Relaxed structures: I41/amd YSi2(001) on P21/c HfO2(111)

6 cells of YSi2(001) on 2 of HfO2(111), with [010] along [10-1]; the film is strained by +4.1% and −0.2% in the plane and −2.9% along its normal. The learned potential PET-MAD placed the film on the substrate, for up to three pairs of terminations. DFT then relaxed up to 6 Å on each side of the interface, with the rest of the substrate held and the rest of the film rigid, and the same atoms of each slab alone.

The interface (56 Hf, 112 O, 48 Si and 24 Y atoms), relaxed in r2SCAN+rVV10:
240
Lattice="4.1785 6.7073 0 -10.3369 6.7073 0 0 0 48" pbc="T T F"
O -1.208 1.411 7.346
O -4.287 8.119 7.346
O -7.187 8.807 7.605
O 0.071 8.807 7.605
O -9.269 6.27 7.657
O -2.011 6.27 7.657
O -5.791 5.434 7.861
O 1.466 5.434 7.861
Hf -3.947 6.417 8.287
Hf 3.311 6.417 8.287
Hf -7.518 6.838 8.355
Hf -0.26 6.838 8.355
Hf -2.227 2.633 8.536
Hf -5.306 9.34 8.536
Hf 1.735 3.395 8.618
Hf -1.344 10.102 8.618
O -3.614 4.27 8.943
O -6.693 10.977 8.943
O -0.323 3.4 8.991
O -3.402 10.108 8.991
O -5.611 7.574 9.469
O 1.647 7.574 9.469
O -8.548 8.248 9.596
O -1.29 8.248 9.596
O -7.802 5.865 10.125
O -0.544 5.865 10.125
O -3.444 6.518 10.323
O 3.813 6.518 10.323
O -5.599 4.09 10.546
O 1.659 4.09 10.546
O -2.209 3.101 10.743
O -5.288 9.808 10.743
Hf -0.353 4.079 11.062
Hf -3.432 10.786 11.062
Hf -3.705 4.56 11.182
Hf -6.784 11.267 11.182
Hf -8.84 7.256 11.339
Hf -1.582 7.256 11.339
Hf -4.972 7.726 11.456
Hf 2.285 7.726 11.456
O -0.002 1.998 11.78
O -3.081 8.706 11.78
O -6.954 7.676 11.973
O 0.303 7.676 11.973
O -1.891 5.281 12.184
O -4.97 11.988 12.184
O -4.714 5.975 12.439
O 2.544 5.975 12.439
O -4.198 3.529 12.894
O -7.277 10.236 12.894
O 0.246 4.245 13.153
O -2.833 10.952 13.153
O -1.958 1.898 13.382
O -5.037 8.605 13.382
O -8.906 7.53 13.562
O -1.648 7.53 13.562
Hf -7.008 8.498 13.924
Hf 0.25 8.498 13.924
Hf -0.057 2.284 14.008
Hf -3.136 8.991 14.008
Hf -5.163 4.954 14.156
Hf 2.095 4.954 14.156
Hf -1.292 5.447 14.241
Hf -4.371 12.154 14.241
O -6.651 6.415 14.603
O 0.607 6.415 14.603
O -3.262 5.34 14.783
O -6.341 12.047 14.783
O 1.792 2.992 15.012
O -1.288 9.7 15.012
O -1.022 3.709 15.271
O -4.101 10.416 15.271
O -0.514 1.234 15.704
O -3.594 7.941 15.704
O -6.407 8.658 15.963
O 0.851 8.658 15.963
O -8.611 6.31 16.193
O -1.353 6.31 16.193
O -5.223 5.235 16.372
O 2.035 5.235 16.372
Hf -3.324 6.203 16.734
Hf -6.403 12.91 16.734
Hf -6.71 6.696 16.819
Hf 0.547 6.696 16.819
Hf -1.479 2.659 16.967
Hf -4.559 9.367 16.967
Hf -7.945 9.86 17.052
Hf -0.687 9.86 17.052
O -2.967 4.12 17.413
O -6.046 10.828 17.413
O 0.421 3.045 17.593
O -2.658 9.753 17.593
O -4.862 7.405 17.823
O 2.396 7.405 17.823
O -7.675 8.122 18.082
O -0.418 8.122 18.082
O -7.168 5.646 18.515
O 0.09 5.646 18.515
O -2.724 6.363 18.774
O -5.803 13.07 18.774
O -4.928 4.016 19.003
O 2.33 4.015 19.003
O -1.539 2.941 19.183
O -4.618 9.648 19.183
Hf 0.359 3.908 19.545
Hf -2.72 10.616 19.545
Hf -3.027 4.401 19.63
Hf -6.106 11.109 19.63
Hf -8.133 7.072 19.778
Hf -0.875 7.072 19.778
Hf -1.182 0.858 19.862
Hf -4.261 7.565 19.862
O 0.716 1.826 20.224
O -2.363 8.533 20.224
O -6.232 7.458 20.404
O 1.026 7.458 20.404
O -1.178 5.11 20.633
O -4.258 11.818 20.633
O -3.992 5.827 20.892
O 3.266 5.827 20.892
O -3.49 3.359 21.313
O -6.574 10.064 21.344
O -6.297 4.091 21.573
O 0.956 4.059 21.596
O -1.235 1.721 21.832
O -4.338 8.463 21.797
O -0.931 7.345 21.981
O -8.189 7.359 22.02
Hf 0.959 8.326 22.314
Hf -6.293 8.322 22.384
Hf -2.43 8.806 22.419
Hf 0.664 2.1 22.478
Hf -4.489 4.8 22.575
Hf 2.812 4.767 22.611
Hf -7.838 5.287 22.711
Hf -0.587 5.261 22.673
O 1.31 6.224 23.038
O -5.961 6.247 23.059
O -2.574 5.188 23.19
O -5.641 11.935 23.241
O -0.562 9.523 23.401
O -7.803 9.527 23.508
O -0.274 3.543 23.738
O -3.324 10.253 23.706
O -2.909 7.737 24.04
O 0.264 1.064 24.199
O 1.511 8.429 24.347
O -5.71 8.423 24.431
O -0.665 6.194 24.629
O -4.575 5.019 24.824
O -7.876 6.08 24.773
O 2.677 5.045 24.855
Hf -2.634 5.991 25.134
Hf 1.237 6.57 25.21
Hf -5.721 12.677 25.242
Hf -0.704 2.482 25.445
Hf -4.107 2.974 25.363
Hf -5.998 6.579 25.367
Hf -3.754 9.188 25.393
O -2.267 3.962 25.605
Hf -7.187 9.67 25.595
O -5.302 10.619 25.703
O -1.804 9.303 26.011
O -4.059 7.201 26.131
O 1.124 2.868 26.245
O 2.98 7.239 26.16
O -6.826 7.981 26.676
O 0.487 8.088 26.68
Si -0.616 5.552 27.737
Si -1.852 3.482 27.943
Si -5.781 4.895 27.932
Si -9.545 6.537 28.011
Si -3.893 8.066 28.016
Si -6.905 11.313 28.094
Y -1.184 8.732 28.235
Y 2.124 7.29 28.329
Y 0.948 3.138 28.487
Y -6.49 7.605 28.901
Y -4.199 10.859 29.177
Y -3.142 5.613 29.258
Si -0.165 6.136 29.987
Si -2.162 2.853 30.176
Si -5.775 4.902 30.239
Si -9.238 7.104 30.187
Si -3.584 8.313 30.298
Si -7.069 10.585 30.258
Si -0.54 1.641 31.279
Si -4.053 3.711 31.293
Si 1.513 5.054 31.262
Si -7.47 6.058 31.313
Si -1.785 7.253 31.277
Si -5.427 9.304 31.313
Y 0.908 7.776 32.417
Y -8.158 8.882 32.44
Y -1.211 4.441 32.514
Y -4.655 6.603 32.526
Y -6.055 12.212 32.543
Y -2.61 9.972 32.554
Si -0.544 1.599 33.592
Si -3.99 3.835 33.592
Si 1.545 4.953 33.592
Si -7.436 6.071 33.592
Si -1.901 7.188 33.592
Si -5.346 9.424 33.592
Si 0.502 3.276 34.827
Si -2.943 5.512 34.827
Si 2.592 6.63 34.827
Si -6.389 7.747 34.827
Si -0.854 8.865 34.827
Si -4.3 11.101 34.827
Y -2.265 2.714 35.907
Y -5.71 4.95 35.907
Y -0.176 6.068 35.907
Y -9.156 7.186 35.907
Y -3.621 8.304 35.907
Y -7.067 10.539 35.907
Si 0.504 3.27 37.116
Si -2.941 5.505 37.116
Si 2.593 6.623 37.116
Si -6.387 7.741 37.116
Si -0.852 8.859 37.116
Si -4.298 11.095 37.116
Si -1.216 4.393 38.283
Si -4.662 6.629 38.283
Si 0.873 7.747 38.283
Si -8.107 8.865 38.283
Si -2.573 9.983 38.283
Si -6.018 12.218 38.283
Y -0.545 1.599 39.509
Y -3.991 3.835 39.509
Y 1.544 4.953 39.509
Y -7.436 6.071 39.509
Y -1.902 7.188 39.509
Y -5.347 9.424 39.509
Si -1.229 4.395 40.564
Si -4.674 6.631 40.564
Si 0.861 7.749 40.564
Si -8.12 8.867 40.564
Si -2.585 9.985 40.564
Si -6.031 12.22 40.564

The strained slab of I41/amd YSi2(001) alone (48 Si and 24 Y atoms), relaxed in r2SCAN+rVV10:
72
Lattice="4.1785 6.7073 0 -10.3369 6.7073 0 0 0 25.92" pbc="T T F"
Si -2.327 2.688 6.647
Si -5.773 4.924 6.647
Si -0.238 6.042 6.647
Si -9.218 7.16 6.647
Si -3.683 8.277 6.647
Si -7.129 10.513 6.647
Y 0.441 3.247 7.737
Y -3.005 5.483 7.737
Y 2.53 6.601 7.737
Y -6.451 7.719 7.737
Y -0.916 8.837 7.737
Y -4.362 11.073 7.737
Si -2.326 2.688 8.908
Si -5.772 4.924 8.908
Si -0.237 6.042 8.908
Si -9.217 7.16 8.908
Si -3.683 8.278 8.908
Si -7.128 10.514 8.908
Si -0.603 1.57 10.061
Si -4.049 3.805 10.061
Si 1.486 4.923 10.061
Si -7.495 6.041 10.061
Si -1.96 7.159 10.061
Si -5.405 9.395 10.061
Y -1.283 4.365 11.266
Y -4.728 6.601 11.266
Y 0.807 7.719 11.266
Y -8.174 8.837 11.266
Y -2.639 9.955 11.266
Y -6.085 12.191 11.266
Si -0.605 1.571 12.341
Si -4.05 3.807 12.341
Si 1.485 4.925 12.341
Si -7.496 6.043 12.341
Si -1.961 7.161 12.341
Si -5.407 9.397 12.341
Si 0.442 3.248 13.576
Si -3.003 5.484 13.576
Si 2.531 6.602 13.576
Si -6.449 7.72 13.576
Si -0.914 8.838 13.576
Si -4.36 11.073 13.576
Y -2.325 2.687 14.656
Y -5.771 4.922 14.656
Y -0.236 6.04 14.656
Y -9.216 7.158 14.656
Y -3.681 8.276 14.656
Y -7.127 10.512 14.656
Si 0.444 3.242 15.866
Si -3.002 5.478 15.866
Si 2.533 6.596 15.866
Si -6.447 7.713 15.866
Si -0.913 8.831 15.866
Si -4.358 11.067 15.866
Si -1.276 4.366 17.032
Si -4.722 6.601 17.032
Si 0.813 7.719 17.032
Si -8.168 8.837 17.032
Si -2.633 9.955 17.032
Si -6.078 12.191 17.032
Y -0.606 1.571 18.259
Y -4.051 3.807 18.259
Y 1.484 4.925 18.259
Y -7.497 6.043 18.259
Y -1.962 7.161 18.259
Y -5.407 9.396 18.259
Si -1.289 4.368 19.314
Si -4.734 6.603 19.314
Si 0.8 7.721 19.314
Si -8.18 8.839 19.314
Si -2.645 9.957 19.314
Si -6.091 12.193 19.314
